Relaxed structures: LaIr2Ge

One point defect at a time was put into LaIr2Ge: La vacancy; Ir vacancy (site 2 of 3); La-on-Ir antisite (site 2 of 3). The perfect cell has 32 atoms. Its lattice was held, and the atoms relaxed.

LaIr2Ge (I41/amd), relaxed in PBEsol:
{"group": "I4_1/amd", "origin": 2, "cell": {"a": 4.151, "c": 35.987}, "sites": [["Ge", "8e", 0, 0.25, 0.0878], ["Ir", "4a", 0, 0.25, 0.875], ["Ir", "4b", 0, 0.25, 0.375], ["Ir", "8e", 0, 0.25, 0.0195], ["La", "8e", 0, 0.25, 0.2002]]}

A neutral La vacancy in LaIr2Ge (I41/amd), 32-atom cell, relaxed in r2SCAN:
31
Lattice="-4.1928 4.1928 0 -4.1928 -4.1928 0 -2.0964 -2.0964 18.0217" pbc="T T T"
Ir -4.193 -4.193 0.045
Ir -6.289 -2.096 0.028
Ir -2.096 -2.096 0.046
Ir -4.193 0 0.041
Ge -4.2 -2.096 1.376
Ge -4.185 2.096 1.376
La -6.289 0.027 2.833
La -2.096 -0.027 2.833
Ir -4.304 -2.096 3.863
Ir -4.082 2.096 3.863
Ir -4.193 -4.193 5.148
Ir -4.193 0 5.148
La -2.096 -2.096 6.251
Ge -4.193 -4.193 7.624
Ge -4.193 0 7.625
Ir -6.289 -4.172 8.96
Ir -8.363 -2.096 8.956
Ir -4.216 -2.097 8.956
Ir -6.289 -0.021 8.96
Ge -2.096 -2.096 10.245
Ge -6.289 -2.096 10.304
La -4.193 -4.193 11.713
La -4.193 0 11.712
Ir -6.289 -2.096 12.801
Ir -2.096 -2.096 12.756
Ir -8.397 -2.096 14.225
Ir -4.182 -2.097 14.225
La -6.293 -4.193 15.317
La -6.286 0 15.317
Ge -8.387 -2.091 16.729
Ge -4.191 -2.101 16.729

A neutral La vacancy in LaIr2Ge (I41/amd), 32-atom cell, relaxed in PBEsol:
31
Lattice="-4.1508 4.1508 0 -4.1508 -4.1508 0 -2.0754 -2.0754 17.9936" pbc="T T T"
Ir -4.151 -4.151 0.042
Ir -6.226 -2.075 0.022
Ir -2.075 -2.075 0.047
Ir -4.151 0 0.038
Ge -4.162 -2.075 1.388
Ge -4.14 2.075 1.388
La -6.226 0.034 2.818
La -2.075 -0.034 2.818
Ir -4.274 -2.075 3.853
Ir -4.028 2.075 3.853
Ir -4.151 -4.151 5.142
Ir -4.151 0 5.143
La -2.075 -2.075 6.237
Ge -4.151 -4.151 7.596
Ge -4.151 0 7.596
Ir -8.279 -2.075 8.948
Ir -4.173 -2.076 8.948
Ir -6.226 -4.13 8.952
Ir -6.226 -0.021 8.952
Ge -6.226 -2.075 10.312
Ge -2.075 -2.075 10.25
La -4.151 -4.151 11.697
La -4.151 0 11.696
Ir -2.075 -2.075 12.738
Ir -6.226 -2.075 12.785
Ir -8.314 -2.074 14.206
Ir -4.138 -2.077 14.206
La -6.231 -4.152 15.29
La -6.221 0.001 15.29
Ge -8.303 -2.068 16.685
Ge -4.15 -2.082 16.685

A neutral Ir vacancy (site 2 of 3) in LaIr2Ge (I41/amd), 32-atom cell, relaxed in r2SCAN:
{"group": "C222", "cell": {"a": 5.93, "b": 36.043, "c": 5.93}, "sites": [["Ge", "4g", 0, 0.213, 0], ["Ge", "4h", 0, 0.2871, 0.5], ["Ge", "8l", 0.2426, 0.0346, 0.7575], ["Ir", "2b", 0, 0.5, 0], ["Ir", "2c", 0, 0.5, 0.5], ["Ir", "2d", 0, 0, 0.5], ["Ir", "4g", 0, 0.144, 0], ["Ir", "4h", 0, 0.3566, 0.5], ["Ir", "4k", 0.25, 0.25, 0.2502], ["Ir", "4k", 0.25, 0.25, 0.7499], ["Ir", "8l", 0.2494, 0.1041, 0.7507], ["La", "4g", 0, 0.3258, 0], ["La", "4h", 0, 0.1742, 0.5], ["La", "8l", 0.2475, 0.4253, 0.2526]]}

A neutral Ir vacancy (site 2 of 3) in LaIr2Ge (I41/amd), 32-atom cell, relaxed in PBEsol:
{"group": "C222", "cell": {"a": 5.87, "b": 35.987, "c": 5.87}, "sites": [["Ge", "4g", 0, 0.2126, 0], ["Ge", "4h", 0, 0.2875, 0.5], ["Ge", "8l", 0.2402, 0.0349, 0.7599], ["Ir", "2b", 0, 0.5, 0], ["Ir", "2c", 0, 0.5, 0.5], ["Ir", "2d", 0, 0, 0.5], ["Ir", "4g", 0, 0.1441, 0], ["Ir", "4h", 0, 0.3565, 0.5], ["Ir", "4k", 0.25, 0.25, 0.2503], ["Ir", "4k", 0.25, 0.25, 0.7497], ["Ir", "8l", 0.2491, 0.104, 0.7511], ["La", "4g", 0, 0.3258, 0], ["La", "4h", 0, 0.1742, 0.5], ["La", "8l", 0.2463, 0.4251, 0.2537]]}

A neutral La-on-Ir antisite (site 2 of 3) in LaIr2Ge (I41/amd), 32-atom cell, relaxed in r2SCAN:
{"group": "C222", "cell": {"a": 5.93, "b": 36.043, "c": 5.93}, "sites": [["Ge", "4g", 0, 0.214, 0], ["Ge", "4h", 0, 0.286, 0.5], ["Ge", "8l", 0.2157, 0.4565, 0.7157], ["Ir", "2b", 0, 0.5, 0], ["Ir", "2c", 0, 0.5, 0.5], ["Ir", "2d", 0, 0, 0.5], ["Ir", "4g", 0, 0.1469, 0], ["Ir", "4h", 0, 0.353, 0.5], ["Ir", "4k", 0.25, 0.25, 0.2497], ["Ir", "4k", 0.25, 0.25, 0.7501], ["Ir", "8l", 0.2469, 0.3907, 0.7468], ["La", "2a", 0, 0, 0], ["La", "4g", 0, 0.3223, 0], ["La", "4h", 0, 0.1778, 0.5], ["La", "8l", 0.2461, 0.0812, 0.246]]}

A neutral La-on-Ir antisite (site 2 of 3) in LaIr2Ge (I41/amd), 32-atom cell, relaxed in PBEsol:
{"group": "C222", "cell": {"a": 5.87, "b": 35.987, "c": 5.87}, "sites": [["Ge", "4g", 0, 0.2137, 0], ["Ge", "4h", 0, 0.2864, 0.5], ["Ge", "8l", 0.216, 0.4563, 0.716], ["Ir", "2b", 0, 0.5, 0], ["Ir", "2c", 0, 0.5, 0.5], ["Ir", "2d", 0, 0, 0.5], ["Ir", "4g", 0, 0.147, 0], ["Ir", "4h", 0, 0.3531, 0.5], ["Ir", "4k", 0.25, 0.25, 0.25], ["Ir", "4k", 0.25, 0.25, 0.7499], ["Ir", "8l", 0.2475, 0.3907, 0.7473], ["La", "2a", 0, 0, 0], ["La", "4g", 0, 0.3223, 0], ["La", "4h", 0, 0.1777, 0.5], ["La", "8l", 0.2452, 0.0811, 0.2452]]}
